Relaxed structures from a DFT study of the bcc Mo(001) / 6.7 O atoms per nm² / bcc Mo(001) junction

They can include metastable forms and reference structures, such as a clean host or a free molecule. Learned potentials proposed many of the starting structures, and made any amorphous part.

The stack (Mo83O4), relaxed in r2SCAN under constraints:
87
Lattice="7.0454 0 0 2.8182 8.4545 0 0 0 35" pbc="T T F"
Mo 4.932 0.705 6.5
Mo 0.705 2.114 6.5
Mo 3.523 3.523 6.5
Mo 6.341 4.932 6.5
Mo 2.114 6.341 6.5
Mo 4.932 7.75 6.5
Mo 0 0 8.075
Mo 2.818 1.409 8.075
Mo 5.636 2.818 8.075
Mo 1.409 4.227 8.075
Mo 4.227 5.636 8.075
Mo 7.045 7.045 8.075
Mo 4.932 0.705 9.651
Mo 0.705 2.114 9.651
Mo 3.523 3.523 9.651
Mo 6.341 4.932 9.651
Mo 2.114 6.341 9.651
Mo 4.932 7.75 9.651
Mo 2.815 1.411 11.181
Mo 5.624 2.813 11.175
Mo 8.451 4.222 11.243
Mo 4.23 5.637 11.236
Mo 7.058 7.048 11.175
Mo 2.823 8.453 11.173
Mo 4.929 0.707 12.773
Mo 0.711 2.113 12.825
Mo 3.517 3.526 12.835
Mo 6.342 4.93 12.834
Mo 2.118 6.334 12.833
Mo 4.927 7.752 12.823
Mo 2.813 1.454 14.218
Mo 5.647 2.853 14.208
Mo 7.033 7 14.204
Mo 2.811 8.407 14.186
Mo 4.199 5.603 14.5
Mo 1.443 4.244 14.558
O 0.086 0.09 16.199
O 2.626 1.143 16.198
Mo 0.75 2.234 16.209
O 5.754 2.764 16.198
Mo 3.529 3.628 16.214
Mo 6.334 4.955 16.195
Mo 2.148 6.346 16.201
O 6.917 7.065 16.199
Mo 4.853 7.582 16.209
Mo 1.442 4.241 17.826
Mo 4.197 5.602 17.878
Mo 2.815 1.461 18.173
Mo 5.634 2.848 18.184
Mo 7.039 7.006 18.19
Mo 2.811 8.406 18.206
Mo 4.928 0.707 19.633
Mo 0.71 2.116 19.576
Mo 3.515 3.53 19.578
Mo 6.341 4.93 19.569
Mo 2.117 6.332 19.574
Mo 4.924 7.75 19.578
Mo 8.452 4.224 21.147
Mo 0.002 0 21.223
Mo 2.814 1.409 21.213
Mo 5.624 2.814 21.217
Mo 4.227 5.637 21.153
Mo 7.055 7.048 21.219
Mo 6.34 4.932 22.748
Mo 4.93 0.705 22.773
Mo 0.707 2.121 22.755
Mo 3.527 3.53 22.757
Mo 9.153 6.334 22.756
Mo 4.927 7.743 22.756
Mo 2.817 1.408 24.337
Mo 5.635 2.817 24.337
Mo 8.453 4.226 24.337
Mo 4.226 5.635 24.337
Mo 7.044 7.045 24.337
Mo 9.862 8.454 24.337
Mo 4.93 0.704 25.912
Mo 7.749 2.113 25.912
Mo 3.521 3.522 25.912
Mo 6.339 4.931 25.912
Mo 9.158 6.34 25.912
Mo 4.93 7.749 25.912
Mo 2.817 1.408 27.488
Mo 5.635 2.817 27.488
Mo 8.453 4.226 27.488
Mo 4.226 5.635 27.488
Mo 7.044 7.045 27.488
Mo 9.862 8.454 27.488

The stack (Mo83O4), relaxed in r2SCAN under constraints:
87
Lattice="7.0454 0 0 2.8182 8.4545 0 0 0 35" pbc="T T F"
Mo 4.932 0.705 6.5
Mo 0.705 2.114 6.5
Mo 3.523 3.523 6.5
Mo 6.341 4.932 6.5
Mo 2.114 6.341 6.5
Mo 4.932 7.75 6.5
Mo 0 0 8.075
Mo 2.818 1.409 8.075
Mo 5.636 2.818 8.075
Mo 1.409 4.227 8.075
Mo 4.227 5.636 8.075
Mo 7.045 7.045 8.075
Mo 4.932 0.705 9.651
Mo 0.705 2.114 9.651
Mo 3.523 3.523 9.651
Mo 6.341 4.932 9.651
Mo 2.114 6.341 9.651
Mo 4.932 7.75 9.651
Mo 0.004 0.007 11.232
Mo 2.823 1.416 11.23
Mo 5.636 2.818 11.239
Mo 8.449 4.22 11.23
Mo 4.223 5.629 11.232
Mo 7.045 7.045 11.214
Mo 4.921 0.701 12.768
Mo 0.704 2.111 12.837
Mo 3.523 3.525 12.838
Mo 6.351 4.935 12.768
Mo 2.117 6.34 12.77
Mo 4.928 7.75 12.77
Mo 0.008 0.001 14.413
Mo 2.814 1.418 14.409
Mo 5.636 2.818 14.417
Mo 1.414 4.218 14.409
Mo 4.219 5.635 14.413
Mo 7.045 7.045 14.354
Mo 4.934 0.739 15.797
Mo 6.338 4.898 15.798
Mo 2.109 6.286 15.801
Mo 4.937 7.805 15.8
Mo 0.74 2.139 16.14
Mo 3.487 3.498 16.142
Mo 0.06 0.142 17.777
O 5.053 0.671 17.787
Mo 2.829 1.466 17.78
Mo 5.636 2.818 17.791
Mo 1.397 4.165 17.78
O 6.219 4.966 17.787
Mo 4.168 5.497 17.777
O 2.26 6.548 17.787
O 4.79 7.55 17.787
Mo 3.487 3.497 19.448
Mo 0.739 2.14 19.45
Mo 4.944 0.744 19.781
Mo 6.329 4.892 19.781
Mo 2.11 6.291 19.78
Mo 4.936 7.8 19.781
Mo 2.814 1.415 21.153
Mo 5.636 2.818 21.152
Mo 1.413 4.222 21.153
Mo 4.22 5.638 21.159
Mo 7.045 7.045 21.212
Mo 2.825 8.453 21.159
Mo 7.747 2.111 22.745
Mo 3.526 3.526 22.745
Mo 4.919 0.7 22.81
Mo 6.353 4.936 22.81
Mo 2.118 6.338 22.807
Mo 4.927 7.752 22.807
Mo 0 0 24.334
Mo 2.818 1.409 24.334
Mo 5.636 2.818 24.334
Mo 1.409 4.227 24.334
Mo 4.227 5.636 24.334
Mo 7.045 7.045 24.334
Mo 4.932 0.705 25.91
Mo 0.705 2.114 25.91
Mo 3.523 3.523 25.91
Mo 6.341 4.932 25.91
Mo 2.114 6.341 25.91
Mo 4.932 7.75 25.91
Mo 0 0 27.485
Mo 2.818 1.409 27.485
Mo 5.636 2.818 27.485
Mo 1.409 4.227 27.485
Mo 4.227 5.636 27.485
Mo 7.045 7.045 27.485

The stack (Mo83O4), relaxed in r2SCAN under constraints:
87
Lattice="7.0454 0 0 2.8182 8.4545 0 0 0 35" pbc="T T F"
Mo 4.932 0.705 6.5
Mo 0.705 2.114 6.5
Mo 3.523 3.523 6.5
Mo 6.341 4.932 6.5
Mo 2.114 6.341 6.5
Mo 4.932 7.75 6.5
Mo 0 0 8.075
Mo 2.818 1.409 8.075
Mo 5.636 2.818 8.075
Mo 1.409 4.227 8.075
Mo 4.227 5.636 8.075
Mo 7.045 7.045 8.075
Mo 4.932 0.705 9.651
Mo 0.705 2.114 9.651
Mo 3.523 3.523 9.651
Mo 6.341 4.932 9.651
Mo 2.114 6.341 9.651
Mo 4.932 7.75 9.651
Mo 2.805 1.415 11.233
Mo 5.635 2.829 11.158
Mo 8.446 4.232 11.245
Mo 4.224 5.638 11.242
Mo 7.038 7.034 11.234
Mo 2.825 8.448 11.173
Mo 4.918 0.694 12.647
Mo 0.724 2.122 12.829
Mo 3.519 3.529 12.843
Mo 9.144 6.328 12.836
Mo 6.338 4.941 12.876
Mo 4.927 7.748 12.866
Mo 5.613 2.78 14.161
Mo 9.778 8.439 14.179
Mo 4.22 5.649 14.435
Mo 2.863 1.404 14.494
Mo 1.417 4.235 14.492
Mo 7.034 7.089 14.558
O 4.884 0.678 14.715
O 0.122 0.199 16.119
Mo 0.925 2.122 16.13
O 5.623 2.942 16.117
Mo 3.567 3.599 16.125
Mo 6.309 4.963 16.129
Mo 2.125 6.246 16.131
Mo 4.838 7.696 16.133
O 4.902 0.692 17.555
Mo 2.861 1.413 17.732
Mo 1.413 4.239 17.74
Mo 7.037 7.095 17.689
Mo 4.217 5.647 17.782
Mo 5.612 2.777 18.067
Mo 9.782 8.433 18.053
Mo 0.73 2.124 19.419
Mo 3.52 3.532 19.415
Mo 6.342 4.943 19.373
Mo 9.143 6.329 19.428
Mo 4.923 7.75 19.397
Mo 4.918 0.697 19.621
Mo 2.803 1.417 21.006
Mo 8.448 4.232 20.986
Mo 4.224 5.64 20.982
Mo 7.037 7.034 21.007
Mo 5.635 2.832 21.079
Mo 2.825 8.452 21.066
Mo 4.93 0.705 22.639
Mo 7.752 2.122 22.599
Mo 3.525 3.532 22.598
Mo 6.345 4.941 22.591
Mo 9.157 6.338 22.597
Mo 4.932 7.746 22.6
Mo 7.043 0.003 24.174
Mo 2.815 1.412 24.174
Mo 5.634 2.821 24.174
Mo 8.452 4.23 24.174
Mo 4.224 5.64 24.174
Mo 7.043 7.049 24.174
Mo 4.929 0.708 25.749
Mo 7.747 2.117 25.749
Mo 3.52 3.526 25.749
Mo 6.338 4.935 25.749
Mo 9.156 6.344 25.749
Mo 4.929 7.753 25.749
Mo 7.043 0.003 27.324
Mo 2.815 1.412 27.324
Mo 5.634 2.821 27.324
Mo 8.452 4.23 27.324
Mo 4.224 5.64 27.324
Mo 7.043 7.049 27.324

The stack (Mo82O4), relaxed in r2SCAN under constraints:
86
Lattice="7.0454 0 0 2.8182 8.4545 0 0 0 35" pbc="T T F"
Mo 4.932 0.705 6.5
Mo 0.705 2.114 6.5
Mo 3.523 3.523 6.5
Mo 6.341 4.932 6.5
Mo 2.114 6.341 6.5
Mo 4.932 7.75 6.5
Mo 0 0 8.075
Mo 2.818 1.409 8.075
Mo 5.636 2.818 8.075
Mo 1.409 4.227 8.075
Mo 4.227 5.636 8.075
Mo 7.045 7.045 8.075
Mo 4.932 0.705 9.651
Mo 0.705 2.114 9.651
Mo 3.523 3.523 9.651
Mo 6.341 4.932 9.651
Mo 2.114 6.341 9.651
Mo 4.932 7.75 9.651
Mo 2.823 1.406 11.219
Mo 5.628 2.818 11.224
Mo 1.412 4.234 11.218
Mo 4.225 5.635 11.215
Mo 7.04 7.046 11.216
Mo 9.855 8.447 11.211
Mo 0.714 2.105 12.736
Mo 4.929 0.715 12.829
Mo 3.519 3.509 12.812
Mo 6.339 4.929 12.797
Mo 9.153 6.35 12.79
Mo 4.93 7.749 12.787
Mo 4.198 5.63 14.328
Mo 7.041 7.054 14.337
Mo 7.037 0.06 14.361
Mo 2.789 1.462 14.392
Mo 5.719 2.78 14.363
Mo 1.393 4.164 14.379
O 7.246 3.277 15.838
O 1.208 0.981 15.901
Mo 3.627 3.495 15.934
Mo 9.119 6.323 15.907
Mo 4.981 7.646 15.902
Mo 4.876 0.757 15.994
Mo 6.237 4.986 15.967
Mo 1.389 4.152 17.399
Mo 2.845 8.377 17.426
Mo 2.637 1.414 17.459
O 5.056 3.928 17.493
Mo 4.101 5.717 17.491
Mo 7.009 7.04 17.487
O 6.063 1.632 17.556
Mo 4.871 0.745 19.014
Mo 7.591 2.129 19.031
Mo 3.475 3.447 19.001
Mo 6.272 4.849 19.032
Mo 9.086 6.309 19.056
Mo 4.885 7.733 19.065
Mo 2.745 1.4 20.581
Mo 8.381 4.193 20.564
Mo 4.153 5.614 20.606
Mo 6.975 7.013 20.603
Mo 9.789 8.435 20.596
Mo 5.55 2.804 20.658
Mo 4.852 0.674 22.175
Mo 7.682 2.091 22.169
Mo 3.441 3.502 22.175
Mo 6.273 4.916 22.182
Mo 9.088 6.317 22.177
Mo 4.858 7.728 22.178
Mo 2.742 1.386 23.743
Mo 5.56 2.795 23.743
Mo 8.378 4.204 23.743
Mo 4.151 5.613 23.743
Mo 6.969 7.022 23.743
Mo 9.787 8.431 23.743
Mo 4.855 0.681 25.318
Mo 7.674 2.091 25.318
Mo 3.446 3.5 25.318
Mo 6.264 4.909 25.318
Mo 9.083 6.318 25.318
Mo 4.855 7.727 25.318
Mo 2.742 1.386 26.893
Mo 5.56 2.795 26.893
Mo 8.378 4.204 26.893
Mo 4.151 5.613 26.893
Mo 6.969 7.022 26.893
Mo 9.787 8.431 26.893

The stack (Mo83O4), relaxed in r2SCAN under constraints:
87
Lattice="7.0454 0 0 2.8182 8.4545 0 0 0 35" pbc="T T F"
Mo 4.932 0.705 6.5
Mo 0.705 2.114 6.5
Mo 3.523 3.523 6.5
Mo 6.341 4.932 6.5
Mo 2.114 6.341 6.5
Mo 4.932 7.75 6.5
Mo 0 0 8.075
Mo 2.818 1.409 8.075
Mo 5.636 2.818 8.075
Mo 1.409 4.227 8.075
Mo 4.227 5.636 8.075
Mo 7.045 7.045 8.075
Mo 4.932 0.705 9.651
Mo 0.705 2.114 9.651
Mo 3.523 3.523 9.651
Mo 6.341 4.932 9.651
Mo 2.114 6.341 9.651
Mo 4.932 7.75 9.651
Mo 2.808 1.415 11.16
Mo 5.621 2.822 11.213
Mo 8.448 4.226 11.245
Mo 4.231 5.635 11.244
Mo 7.061 7.037 11.199
Mo 2.827 8.45 11.158
Mo 4.936 0.707 12.748
Mo 7.744 2.119 12.827
Mo 3.515 3.536 12.83
Mo 2.124 6.329 12.822
Mo 4.933 7.746 12.814
Mo 6.339 4.93 12.858
Mo 2.809 1.472 14.144
Mo 2.858 8.388 14.15
Mo 7.068 7.043 14.282
Mo 5.61 2.797 14.355
Mo 8.432 4.253 14.515
Mo 4.233 5.605 14.527
O 2.618 1.386 16.129
O 5.715 1.855 16.124
Mo 7.686 2.163 16.136
Mo 3.461 3.574 16.135
Mo 6.316 4.905 16.135
Mo 9.085 6.345 16.137
Mo 5.139 7.641 16.139
O 7.211 7.85 16.123
O 3.173 8.418 16.129
Mo 8.432 4.253 17.733
Mo 4.238 5.607 17.725
Mo 5.604 2.8 17.888
Mo 7.076 7.039 17.96
Mo 2.815 1.471 18.107
Mo 2.86 8.387 18.103
Mo 7.745 2.121 19.436
Mo 3.515 3.537 19.442
Mo 6.34 4.93 19.415
Mo 2.128 6.328 19.449
Mo 4.935 7.744 19.449
Mo 4.938 0.706 19.516
Mo 5.626 2.822 21.035
Mo 1.408 4.225 21.007
Mo 4.232 5.633 21.009
Mo 7.062 7.036 21.049
Mo 2.812 1.412 21.095
Mo 2.828 8.45 21.097
Mo 4.935 0.706 22.634
Mo 0.711 2.121 22.614
Mo 3.531 3.53 22.615
Mo 6.343 4.929 22.608
Mo 2.11 6.332 22.617
Mo 4.932 7.739 22.616
Mo 2.821 1.407 24.193
Mo 5.639 2.816 24.193
Mo 1.412 4.225 24.193
Mo 4.23 5.635 24.193
Mo 7.048 7.044 24.193
Mo 2.821 8.453 24.193
Mo 4.935 0.703 25.769
Mo 0.707 2.112 25.769
Mo 3.525 3.521 25.769
Mo 6.344 4.93 25.769
Mo 2.116 6.339 25.769
Mo 4.935 7.748 25.769
Mo 2.821 1.407 27.344
Mo 5.639 2.816 27.344
Mo 1.412 4.225 27.344
Mo 4.23 5.635 27.344
Mo 7.048 7.044 27.344
Mo 2.821 8.453 27.344

The stack (Mo83O4), relaxed in r2SCAN under constraints:
87
Lattice="7.0454 0 0 2.8182 8.4545 0 0 0 35" pbc="T T F"
Mo 4.932 0.705 6.5
Mo 0.705 2.114 6.5
Mo 3.523 3.523 6.5
Mo 6.341 4.932 6.5
Mo 2.114 6.341 6.5
Mo 4.932 7.75 6.5
Mo 0 0 8.075
Mo 2.818 1.409 8.075
Mo 5.636 2.818 8.075
Mo 1.409 4.227 8.075
Mo 4.227 5.636 8.075
Mo 7.045 7.045 8.075
Mo 4.932 0.705 9.651
Mo 0.705 2.114 9.651
Mo 3.523 3.523 9.651
Mo 6.341 4.932 9.651
Mo 2.114 6.341 9.651
Mo 4.932 7.75 9.651
Mo 2.807 1.413 11.151
Mo 5.633 2.832 11.163
Mo 8.453 4.233 11.217
Mo 4.228 5.648 11.243
Mo 7.047 7.049 11.233
Mo 2.822 8.452 11.209
Mo 4.914 0.721 12.745
Mo 0.719 2.099 12.802
Mo 3.529 3.532 12.811
Mo 6.346 4.928 12.843
Mo 2.118 6.344 12.827
Mo 4.931 7.74 12.843
Mo 2.833 1.41 14.138
Mo 5.669 2.84 14.157
Mo 9.721 8.434 14.314
Mo 1.454 4.296 14.402
Mo 4.251 5.652 14.483
Mo 7.03 7.048 14.49
O 8.232 7.935 15.872
O 0.546 0.475 16.148
O 2.857 1.538 16.125
O 5.801 2.741 16.138
Mo 3.607 3.524 16.137
Mo 6.386 4.897 16.124
Mo 2.19 6.188 16.13
Mo 4.968 7.622 16.142
Mo 0.933 2.419 16.177
Mo 7.142 7.107 17.693
Mo 4.337 5.666 17.757
Mo 1.524 4.327 17.858
Mo 0.128 0.015 18.062
Mo 2.965 1.461 18.108
Mo 5.758 2.866 18.111
Mo 6.455 4.997 19.41
Mo 2.227 6.389 19.437
Mo 5.049 7.782 19.424
Mo 5.051 0.739 19.505
Mo 0.839 2.154 19.484
Mo 3.636 3.575 19.47
Mo 1.528 4.279 21.037
Mo 4.348 5.693 21.014
Mo 7.175 7.089 21.022
Mo 0.125 0.042 21.083
Mo 2.94 1.451 21.104
Mo 5.753 2.866 21.102
Mo 5.052 0.741 22.638
Mo 0.83 2.165 22.632
Mo 3.651 3.577 22.629
Mo 6.466 4.984 22.613
Mo 2.23 6.38 22.62
Mo 5.049 7.785 22.62
Mo 0.123 0.048 24.203
Mo 2.941 1.457 24.203
Mo 5.759 2.866 24.203
Mo 1.532 4.275 24.203
Mo 4.35 5.685 24.203
Mo 7.168 7.094 24.203
Mo 5.055 0.753 25.779
Mo 0.827 2.162 25.779
Mo 3.646 3.571 25.779
Mo 6.464 4.98 25.779
Mo 2.237 6.389 25.779
Mo 5.055 7.798 25.779
Mo 0.123 0.048 27.354
Mo 2.941 1.457 27.354
Mo 5.759 2.866 27.354
Mo 1.532 4.275 27.354
Mo 4.35 5.685 27.354
Mo 7.168 7.094 27.354

The stack (Mo83O4), relaxed in r2SCAN under constraints:
87
Lattice="7.0454 0 0 2.8182 8.4545 0 0 0 35" pbc="T T F"
Mo 4.932 0.705 6.5
Mo 0.705 2.114 6.5
Mo 3.523 3.523 6.5
Mo 6.341 4.932 6.5
Mo 2.114 6.341 6.5
Mo 4.932 7.75 6.5
Mo 0 0 8.075
Mo 2.818 1.409 8.075
Mo 5.636 2.818 8.075
Mo 1.409 4.227 8.075
Mo 4.227 5.636 8.075
Mo 7.045 7.045 8.075
Mo 4.932 0.705 9.651
Mo 0.705 2.114 9.651
Mo 3.523 3.523 9.651
Mo 6.341 4.932 9.651
Mo 2.114 6.341 9.651
Mo 4.932 7.75 9.651
Mo 7.048 0.011 11.227
Mo 2.82 1.412 11.231
Mo 5.63 2.811 11.235
Mo 1.406 4.215 11.23
Mo 4.227 5.63 11.221
Mo 7.048 7.046 11.189
Mo 4.934 0.721 12.823
Mo 3.526 3.519 12.839
Mo 6.338 4.923 12.761
Mo 2.127 6.336 12.757
Mo 4.913 7.764 12.774
Mo 0.708 2.115 12.853
Mo 7.046 7.059 14.209
Mo 0.003 0.002 14.427
Mo 2.824 1.42 14.422
Mo 1.415 4.22 14.398
Mo 4.222 5.628 14.392
Mo 5.641 2.805 14.477
Mo 6.361 4.966 15.801
Mo 9.099 6.362 15.796
Mo 5.006 7.796 15.842
Mo 0.708 2.12 16.131
Mo 3.512 3.487 16.08
Mo 4.913 0.679 16.197
O 7.056 7.078 16.28
Mo 5.638 2.837 17.726
Mo 4.161 5.439 17.749
Mo 7.04 0.112 17.784
Mo 2.855 1.467 17.789
Mo 1.434 4.175 17.773
O 6.279 4.932 17.77
O 2.292 6.389 17.761
O 4.689 7.435 17.767
Mo 4.944 0.733 19.399
Mo 0.72 2.131 19.39
Mo 3.511 3.48 19.428
Mo 9.153 6.329 19.738
Mo 4.979 7.805 19.701
Mo 6.34 4.914 19.751
Mo 5.644 2.805 21.029
Mo 0.014 0.008 21.053
Mo 2.832 1.417 21.061
Mo 1.42 4.221 21.088
Mo 4.223 5.638 21.096
Mo 7.053 7.064 21.12
Mo 4.931 0.703 22.67
Mo 0.715 2.108 22.653
Mo 3.537 3.525 22.664
Mo 6.36 4.931 22.74
Mo 2.125 6.345 22.732
Mo 4.932 7.761 22.72
Mo 0.01 0.003 24.246
Mo 2.828 1.413 24.246
Mo 5.646 2.822 24.246
Mo 1.419 4.231 24.246
Mo 4.237 5.64 24.246
Mo 7.055 7.049 24.246
Mo 4.942 0.708 25.821
Mo 0.714 2.117 25.821
Mo 3.533 3.526 25.821
Mo 6.351 4.935 25.821
Mo 2.124 6.344 25.821
Mo 4.942 7.753 25.821
Mo 0.01 0.003 27.397
Mo 2.828 1.413 27.397
Mo 5.646 2.822 27.397
Mo 1.419 4.231 27.397
Mo 4.237 5.64 27.397
Mo 7.055 7.049 27.397

The stack (Mo82O4), relaxed in r2SCAN under constraints:
86
Lattice="7.0454 0 0 2.8182 8.4545 0 0 0 35" pbc="T T F"
Mo 4.932 0.705 6.5
Mo 0.705 2.114 6.5
Mo 3.523 3.523 6.5
Mo 6.341 4.932 6.5
Mo 2.114 6.341 6.5
Mo 4.932 7.75 6.5
Mo 0 0 8.075
Mo 2.818 1.409 8.075
Mo 5.636 2.818 8.075
Mo 1.409 4.227 8.075
Mo 4.227 5.636 8.075
Mo 7.045 7.045 8.075
Mo 4.932 0.705 9.651
Mo 0.705 2.114 9.651
Mo 3.523 3.523 9.651
Mo 6.341 4.932 9.651
Mo 2.114 6.341 9.651
Mo 4.932 7.75 9.651
Mo 0.007 0.001 11.22
Mo 2.812 1.41 11.21
Mo 5.641 2.823 11.216
Mo 1.41 4.228 11.206
Mo 4.231 5.64 11.211
Mo 7.046 7.04 11.213
Mo 4.93 0.707 12.737
Mo 0.701 2.1 12.813
Mo 3.531 3.526 12.795
Mo 6.337 4.929 12.799
Mo 9.157 6.346 12.789
Mo 4.934 7.756 12.802
Mo 8.449 4.23 14.284
Mo 4.269 5.641 14.343
Mo 7.011 0.047 14.384
Mo 2.852 1.379 14.359
Mo 5.627 2.769 14.384
Mo 7.065 7.097 14.383
O 4.32 1.843 15.886
Mo 6.416 4.942 15.94
Mo 4.871 7.74 15.889
O 8.325 8.008 15.889
Mo 0.781 2.196 15.958
Mo 3.397 3.634 15.953
Mo 2.155 6.194 15.962
Mo 7.011 0.045 17.44
Mo 2.862 1.308 17.436
Mo 5.481 2.695 17.411
Mo 7.08 7.19 17.43
O 7.278 3.616 17.49
O 2.574 4.814 17.475
Mo 4.416 5.704 17.486
Mo 0.731 2.144 18.998
Mo 3.474 3.527 19.042
Mo 6.418 4.935 19.005
Mo 9.141 6.317 19.026
Mo 4.938 7.772 19.043
Mo 4.947 0.713 19.099
Mo 0.013 0.003 20.583
Mo 2.809 1.428 20.583
Mo 5.628 2.828 20.579
Mo 1.42 4.231 20.641
Mo 4.249 5.644 20.586
Mo 7.066 7.035 20.583
Mo 4.945 0.715 22.178
Mo 0.716 2.119 22.173
Mo 3.537 3.533 22.172
Mo 6.344 4.938 22.163
Mo 2.122 6.35 22.175
Mo 4.941 7.754 22.172
Mo 0.011 0.008 23.734
Mo 2.829 1.417 23.734
Mo 5.647 2.826 23.734
Mo 1.42 4.235 23.734
Mo 4.238 5.644 23.734
Mo 7.056 7.053 23.734
Mo 4.943 0.713 25.309
Mo 0.716 2.122 25.309
Mo 3.534 3.531 25.309
Mo 6.352 4.94 25.309
Mo 2.125 6.349 25.309
Mo 4.943 7.758 25.309
Mo 0.011 0.008 26.885
Mo 2.829 1.417 26.885
Mo 5.647 2.826 26.885
Mo 1.42 4.235 26.885
Mo 4.238 5.644 26.885
Mo 7.056 7.053 26.885

The stack (Mo84O4), relaxed in r2SCAN under constraints:
88
Lattice="7.0454 0 0 2.8182 8.4545 0 0 0 35" pbc="T T F"
Mo 4.932 0.705 6.5
Mo 0.705 2.114 6.5
Mo 3.523 3.523 6.5
Mo 6.341 4.932 6.5
Mo 2.114 6.341 6.5
Mo 4.932 7.75 6.5
Mo 0 0 8.075
Mo 2.818 1.409 8.075
Mo 5.636 2.818 8.075
Mo 1.409 4.227 8.075
Mo 4.227 5.636 8.075
Mo 7.045 7.045 8.075
Mo 4.932 0.705 9.651
Mo 0.705 2.114 9.651
Mo 3.523 3.523 9.651
Mo 6.341 4.932 9.651
Mo 2.114 6.341 9.651
Mo 4.932 7.75 9.651
Mo 7.044 0.001 11.227
Mo 2.812 1.404 11.229
Mo 5.633 2.815 11.227
Mo 8.452 4.225 11.223
Mo 4.227 5.642 11.224
Mo 7.046 7.047 11.229
Mo 4.932 0.7 12.827
Mo 0.71 2.115 12.786
Mo 3.518 3.526 12.759
Mo 6.339 4.934 12.817
Mo 9.156 6.335 12.763
Mo 4.927 7.749 12.822
Mo 5.629 2.828 14.35
Mo 2.821 8.443 14.346
Mo 2.827 1.396 14.392
Mo 8.45 4.226 14.366
Mo 4.232 5.639 14.405
Mo 7.033 7.05 14.413
Mo 3.559 3.505 15.756
Mo 9.135 6.361 15.773
Mo 0.725 2.126 15.852
Mo 6.368 4.947 16.018
Mo 4.9 0.678 16.079
Mo 4.95 7.749 16.055
O 6.424 1.449 17.21
Mo 2.915 1.158 17.707
Mo 4.426 5.68 17.732
O 1.403 2.469 17.763
O 3.467 3.875 17.769
Mo 8.292 4.392 17.789
O 2.413 6.11 17.766
Mo 7.008 7.029 17.773
Mo 5.385 3.014 17.863
Mo 2.837 8.16 17.881
Mo 4.885 0.654 19.53
Mo 6.341 4.928 19.532
Mo 4.926 7.723 19.498
Mo 7.73 2.104 19.657
Mo 3.539 3.511 19.776
Mo 9.109 6.325 19.758
Mo 2.792 1.388 21.103
Mo 5.615 2.78 21.113
Mo 4.202 5.619 21.13
Mo 7.008 7.038 21.113
Mo 9.835 8.451 21.117
Mo 8.404 4.189 21.157
Mo 4.908 0.685 22.702
Mo 7.723 2.091 22.74
Mo 6.308 4.907 22.709
Mo 4.894 7.734 22.712
Mo 3.485 3.497 22.766
Mo 9.119 6.317 22.756
Mo 2.785 1.388 24.284
Mo 5.603 2.797 24.284
Mo 8.422 4.206 24.284
Mo 4.194 5.615 24.284
Mo 7.012 7.024 24.284
Mo 9.831 8.433 24.284
Mo 4.899 0.683 25.859
Mo 7.717 2.092 25.859
Mo 3.49 3.501 25.859
Mo 6.308 4.91 25.859
Mo 9.126 6.319 25.859
Mo 4.899 7.729 25.859
Mo 2.785 1.388 27.434
Mo 5.603 2.797 27.434
Mo 8.422 4.206 27.434
Mo 4.194 5.615 27.434
Mo 7.012 7.024 27.434
Mo 9.831 8.433 27.434

The stack (Mo84O4), relaxed in r2SCAN under constraints:
88
Lattice="7.0454 0 0 2.8182 8.4545 0 0 0 35" pbc="T T F"
Mo 4.932 0.705 6.5
Mo 0.705 2.114 6.5
Mo 3.523 3.523 6.5
Mo 6.341 4.932 6.5
Mo 2.114 6.341 6.5
Mo 4.932 7.75 6.5
Mo 0 0 8.075
Mo 2.818 1.409 8.075
Mo 5.636 2.818 8.075
Mo 1.409 4.227 8.075
Mo 4.227 5.636 8.075
Mo 7.045 7.045 8.075
Mo 4.932 0.705 9.651
Mo 0.705 2.114 9.651
Mo 3.523 3.523 9.651
Mo 6.341 4.932 9.651
Mo 2.114 6.341 9.651
Mo 4.932 7.75 9.651
Mo 0.002 0.002 11.176
Mo 2.816 1.406 11.194
Mo 5.633 2.82 11.198
Mo 1.41 4.228 11.218
Mo 4.233 5.627 11.193
Mo 7.056 7.052 11.216
Mo 4.948 0.712 12.819
Mo 7.748 2.124 12.81
Mo 3.522 3.52 12.817
Mo 6.343 4.925 12.812
Mo 9.151 6.344 12.828
Mo 4.931 7.759 12.798
Mo 2.824 8.449 14.196
Mo 2.812 1.394 14.254
Mo 5.677 2.849 14.277
Mo 4.247 5.626 14.257
Mo 8.432 4.25 14.422
Mo 7.001 7.018 14.352
Mo 4.808 0.51 16.19
O 3.177 1.96 16.176
Mo 0.984 2.22 16.19
O 5.925 2.26 16.185
Mo 3.431 3.934 16.235
Mo 6.387 4.918 16.176
O 3.736 6.068 16.184
Mo 8.811 6.374 16.182
O 9.558 8.3 16.183
Mo 5.202 7.592 16.406
Mo 8.463 4.256 17.968
Mo 7.037 7.028 18.047
Mo 2.866 1.402 18.103
Mo 5.697 2.844 18.094
Mo 4.289 5.628 18.113
Mo 2.888 8.452 18.161
Mo 4.991 0.718 19.585
Mo 0.744 2.126 19.583
Mo 3.56 3.523 19.585
Mo 6.386 4.92 19.601
Mo 2.155 6.347 19.575
Mo 4.978 7.766 19.623
Mo 0.053 0.003 21.201
Mo 2.868 1.411 21.18
Mo 5.681 2.819 21.188
Mo 1.457 4.228 21.169
Mo 4.275 5.63 21.18
Mo 7.1 7.052 21.174
Mo 0.756 2.118 22.747
Mo 6.393 4.932 22.75
Mo 4.979 0.709 22.753
Mo 3.571 3.531 22.752
Mo 2.159 6.341 22.75
Mo 4.98 7.75 22.759
Mo 0.051 0.001 24.327
Mo 2.869 1.41 24.327
Mo 5.687 2.819 24.327
Mo 1.46 4.228 24.327
Mo 4.278 5.637 24.327
Mo 7.097 7.047 24.327
Mo 4.983 0.706 25.902
Mo 0.756 2.115 25.902
Mo 3.574 3.524 25.902
Mo 6.392 4.933 25.902
Mo 2.165 6.342 25.902
Mo 4.983 7.751 25.902
Mo 0.051 0.001 27.478
Mo 2.869 1.41 27.478
Mo 5.687 2.819 27.478
Mo 1.46 4.228 27.478
Mo 4.278 5.637 27.478
Mo 7.097 7.047 27.478
